Relaxed crystal structures

Ag2CuAsO4 (P1), relaxed in r2SCAN+rVV10:
{"group": "P1", "cell": {"a": 4.997, "b": 5.03, "c": 5.214, "alpha": 63.55, "beta": 64.88, "gamma": 85.03}, "sites": [["Ag", "1a", 0, 0, 0], ["Ag", "1a", 0.1569, 0.7412, 0.5414], ["Cu", "1a", 0.377, 0.6037, 0.9788], ["As", "1a", 0.7345, 0.3103, 0.4862], ["O", "1a", 0.0891, 0.2593, 0.2679], ["O", "1a", 0.5242, 0.9884, 0.6254], ["O", "1a", 0.6124, 0.6007, 0.2548], ["O", "1a", 0.7401, 0.373, 0.7786]]}

ReO2(AsO4) (P-1), relaxed in r2SCAN+rVV10:
{"group": "P-1", "cell": {"a": 6.168, "b": 5.003, "c": 6.626, "alpha": 82.68, "beta": 87.17, "gamma": 84.9}, "sites": [["Re", "2i", 0.7506, 0.7268, 0.2829], ["As", "2i", 0.7383, 0.298, 0.915], ["O", "2i", 0.036, 0.8428, 0.203], ["O", "2i", 0.4494, 0.6663, 0.2717], ["O", "2i", 0.6596, 0.0816, 0.1114], ["O", "2i", 0.7635, 0.6047, 0.9761], ["O", "2i", 0.721, 0.8634, 0.5031], ["O", "2i", 0.8464, 0.4051, 0.3612]]}

SbO(AsO4) (P4/n), relaxed in r2SCAN+rVV10:
{"group": "P4/n", "origin": 2, "cell": {"a": 6.486, "c": 3.836}, "sites": [["Sb", "2c", 0.25, 0.25, 0.2742], ["As", "2b", 0.25, 0.75, 0.5], ["O", "2c", 0.25, 0.25, 0.7747], ["O", "8g", 0.3249, 0.5475, 0.2545]]}

Mo2O3(AsO4)2 (P4/n), relaxed in r2SCAN+rVV10:
{"group": "P4/n", "origin": 2, "cell": {"a": 6.53, "c": 10.309}, "sites": [["Mo", "2c", 0.25, 0.25, 0.7859], ["Mo", "2c", 0.25, 0.25, 0.3989], ["As", "4f", 0.25, 0.75, 0.6857], ["O", "2c", 0.25, 0.25, 0.9484], ["O", "2c", 0.25, 0.25, 0.5894], ["O", "2c", 0.25, 0.25, 0.2342], ["O", "8g", 0.2975, 0.5481, 0.7822], ["O", "8g", 0.3009, 0.5463, 0.409]]}

BiV4O8(AsO4)3 (P-4), relaxed in r2SCAN+rVV10:
{"group": "P-4", "cell": {"a": 8.747, "c": 4.291}, "sites": [["Bi", "1b", 0, 0, 0.5], ["As", "1d", 0.5, 0.5, 0.5], ["As", "2g", 0, 0.5, 0.5018], ["V", "4h", 0.2569, 0.7448, 0.1763], ["O", "4h", 0.2593, 0.7418, 0.8072], ["O", "4h", 0.1648, 0.9318, 0.2184], ["O", "4h", 0.0687, 0.6456, 0.2812], ["O", "4h", 0.3601, 0.565, 0.2688], ["O", "4h", 0.4392, 0.853, 0.2749]]}

MnV4O8(AsO4)3 (P-4), relaxed in r2SCAN+rVV10:
{"group": "P-4", "cell": {"a": 8.696, "c": 4.242}, "sites": [["Mn", "1b", 0, 0, 0.5], ["As", "1d", 0.5, 0.5, 0.5], ["As", "2g", 0, 0.5, 0.4988], ["V", "4h", 0.2507, 0.7494, 0.187], ["O", "4h", 0.2499, 0.7494, 0.8139], ["O", "4h", 0.1388, 0.9287, 0.27], ["O", "4h", 0.0678, 0.6423, 0.2713], ["O", "4h", 0.3575, 0.5669, 0.2707], ["O", "4h", 0.4307, 0.8591, 0.2696]]}

BiNb6O10(AsO4)5 (P-4), relaxed in r2SCAN+rVV10:
{"group": "P-4", "cell": {"a": 6.554, "c": 12.149}, "sites": [["Bi", "1b", 0, 0, 0.5], ["As", "1d", 0.5, 0.5, 0.5], ["As", "2e", 0, 0, 0.8341], ["As", "2f", 0.5, 0.5, 0.8342], ["Nb", "2g", 0, 0.5, 0.3953], ["Nb", "2g", 0, 0.5, 0.7346], ["Nb", "2g", 0, 0.5, 0.0674], ["O", "2g", 0, 0.5, 0.2496], ["O", "2g", 0, 0.5, 0.5884], ["O", "2g", 0, 0.5, 0.9212], ["O", "4h", 0.0972, 0.7792, 0.4057], ["O", "4h", 0.2961, 0.4232, 0.4245], ["O", "4h", 0.0594, 0.7976, 0.755], ["O", "4h", 0.297, 0.4435, 0.7554], ["O", "4h", 0.0576, 0.7973, 0.0876], ["O", "4h", 0.2969, 0.4435, 0.0874]]}

BiTa6O10(AsO4)5 (P-4), relaxed in r2SCAN+rVV10:
{"group": "P-4", "cell": {"a": 6.603, "c": 11.83}, "sites": [["Bi", "1b", 0, 0, 0.5], ["As", "1d", 0.5, 0.5, 0.5], ["As", "2e", 0, 0, 0.8338], ["As", "2f", 0.5, 0.5, 0.8338], ["Ta", "2g", 0, 0.5, 0.4042], ["Ta", "2g", 0, 0.5, 0.741], ["Ta", "2g", 0, 0.5, 0.0743], ["O", "2g", 0, 0.5, 0.2492], ["O", "2g", 0, 0.5, 0.5855], ["O", "2g", 0, 0.5, 0.9188], ["O", "4h", 0.0942, 0.7784, 0.4043], ["O", "4h", 0.2956, 0.4257, 0.4238], ["O", "4h", 0.0567, 0.7968, 0.7538], ["O", "4h", 0.2964, 0.4466, 0.754], ["O", "4h", 0.0542, 0.7966, 0.0868], ["O", "4h", 0.2962, 0.447, 0.0867]]}

BiTa6O10(AsO4)5 (P1), relaxed in r2SCAN+rVV10:
{"group": "P1", "cell": {"a": 6.611, "b": 6.605, "c": 11.793, "alpha": 90.62, "beta": 89.38, "gamma": 90.47}, "sites": [["Bi", "1a", 0.0474, 0.064, 0.4982], ["As", "1a", 0.5051, 0.4986, 0.4989], ["As", "1a", -0.0017, -0.0026, 0.8333], ["As", "1a", -0.0012, 0.0009, 0.1661], ["As", "1a", 0.4981, 0.4988, 0.8332], ["As", "1a", 0.5004, 0.4995, 0.1663], ["Ta", "1a", 0.0015, 0.5336, 0.4044], ["Ta", "1a", 0.5308, -0.0046, 0.5939], ["Ta", "1a", -0.0004, 0.495, 0.7413], ["Ta", "1a", 0.4986, 0, 0.2584], ["Ta", "1a", 0.0026, 0.5042, 0.0747], ["Ta", "1a", 0.5017, 0.0003, 0.9246], ["O", "1a", 0.0068, 0.5297, 0.2488], ["O", "1a", 0.5299, -0.003, 0.7504], ["O", "1a", -0.0016, 0.4752, 0.5838], ["O", "1a", 0.4818, 0.006, 0.4153], ["O", "1a", 0.0036, 0.4977, 0.9185], ["O", "1a", 0.4969, 0.0011, 0.0812], ["O", "1a", 0.1001, 0.7979, 0.4222], ["O", "1a", 0.9213, 0.2385, 0.3881], ["O", "1a", 0.8076, 0.9394, 0.5748], ["O", "1a", 0.2442, 0.0802, 0.6192], ["O", "1a", 0.2944, 0.428, 0.4271], ["O", "1a", 0.4488, 0.7044, 0.5793], ["O", "1a", 0.706, 0.5781, 0.4193], ["O", "1a", 0.5838, 0.2977, 0.5722], ["O", "1a", 0.0454, 0.7915, 0.7522], ["O", "1a", 0.7934, 0.9415, 0.2453], ["O", "1a", 0.9392, 0.2006, 0.7561], ["O", "1a", 0.2019, 0.0504, 0.2468], ["O", "1a", 0.2965, 0.4475, 0.7519], ["O", "1a", 0.4459, 0.7033, 0.2472], ["O", "1a", 0.705, 0.5495, 0.7546], ["O", "1a", 0.5509, 0.2971, 0.2461], ["O", "1a", 0.054, 0.8027, 0.0813], ["O", "1a", 0.7994, 0.9491, 0.9189], ["O", "1a", 0.948, 0.209, 0.0919], ["O", "1a", 0.2074, 0.0526, 0.9069], ["O", "1a", 0.2974, 0.4482, 0.0864], ["O", "1a", 0.4459, 0.7045, 0.9127], ["O", "1a", 0.7058, 0.5525, 0.087], ["O", "1a", 0.5484, 0.2977, 0.9136]]}

BiTa6O10(AsO4)5 (P2), relaxed in r2SCAN+rVV10:
{"group": "P2", "cell": {"a": 6.629, "b": 11.823, "c": 6.645, "beta": 90.05}, "sites": [["Ta", "1a", 0, 0.5, 0], ["As", "1d", 0.5, 0.5007, 0.5], ["As", "1a", 0, 0.8339, 0], ["As", "1a", 0, 0.1627, 0], ["As", "1d", 0.5, 0.8331, 0.5], ["As", "1d", 0.5, 0.1622, 0.5], ["Bi", "1c", 0.5, 0.4149, 0], ["Ta", "1b", 0, 0.5924, 0.5], ["Ta", "1c", 0.5, 0.7524, 0], ["Ta", "1b", 0, 0.2555, 0.5], ["Ta", "1c", 0.5, 0.0818, 0], ["Ta", "1b", 0, 0.9231, 0.5], ["O", "1c", 0.5, 0.2439, 0], ["O", "1b", 0, 0.7468, 0.5], ["O", "1c", 0.5, 0.5914, 0], ["O", "1b", 0, 0.411, 0.5], ["O", "1c", 0.5, 0.9187, 0], ["O", "1b", 0, 0.0779, 0.5], ["O", "2e", 0.7942, 0.4082, 0.0857], ["O", "2e", 0.9204, 0.5839, 0.7828], ["O", "2e", 0.419, 0.4188, 0.3074], ["O", "2e", 0.7041, 0.5769, 0.4286], ["O", "2e", 0.7977, 0.7529, 0.0521], ["O", "2e", 0.9466, 0.2422, 0.7962], ["O", "2e", 0.4485, 0.754, 0.2962], ["O", "2e", 0.7045, 0.2413, 0.4478], ["O", "2e", 0.7974, 0.0824, 0.051], ["O", "2e", 0.9478, 0.9114, 0.7952], ["O", "2e", 0.4495, 0.0824, 0.2968], ["O", "2e", 0.705, 0.9111, 0.4482]]}
